Computed properties of KCs2BP2 (I4/mmm)

This crystal was derived from KNa2BP2 (I4/mmm; itself a constructed crystal) by replacing Na by Cs.

How was it computed?
The geometry is from PBEsol (VASP, 520 eV cutoff) under symmetry constraints. Single-point runs followed with the hybrid HSE06 (Quantum ESPRESSO). Values from the machine-learned potential PET-OMat-S follow a separate relaxation.

Computing times, on virtual CPUs of a shared Intel Xeon server
Method | k-points | One run
PBEsol (VASP) | 6×6×6 | not given
r2SCAN (VASP) | 6×6×6 | not given
HSE06 (Quantum ESPRESSO) | 3×3×3 | 7.6 min on 6 CPUs
r2SCANh (VASP) | 4×4×4 | not given
PET-OMat-S | n/a | under 1 s on 1 CPU
One run is the wall time to compute the 6-atom cell from scratch, at fixed geometry with those k-points, plus any analysis of its bands, orbitals and charges, which differs between methods. Semilocal runs correct the energies, forces and stresses of r2SCANh (VASP) for a coarse k-mesh, and a single run's time leaves them out.

A machine-learned potential finds that this structure, once disturbed, distorts and gains at least 157 meV per atom. The HSE06 k-mesh misses a band edge, which was reached by a step of 0.08 eV along the PBEsol bands. The formation energy's elemental references include orthorhombic P.

Where are the atoms?
The crystal is tetragonal (I4/mmm). Its primitive cell in extended XYZ format, in Å:
6
Lattice="-5.38 0 0 0 5.38 0 2.69 -2.69 -7.8208" pbc="T T T"
B -2.69 2.69 0
Cs -2.69 0 -3.91
Cs 0 2.69 -3.91
P -2.69 2.69 -1.778
P 0 0 -6.043
K 0 0 0

What does the calculation predict?
Band gap (eV): PBEsol gives 1.00, HSE06 gives 1.63
Formation energy (eV/atom): PBEsol gives −0.193, PET-OMat-S gives −0.238
Volume per atom (Å³): PBEsol gives 37.73, PET-OMat-S gives 40.50
Harmonic-mean hole mass (m_e): PBEsol gives 0.81
Highest TO phonon at Γ (cm⁻¹): PBEsol gives 1107, PET-OMat-S gives 1081

In PBEsol the gap is nearly direct; the valence edge is mainly P p.

What is known of its stability?
At 0 K, PBEsol finds it unstable, with imaginary vibration at the zone centre (down to 59i cm⁻¹).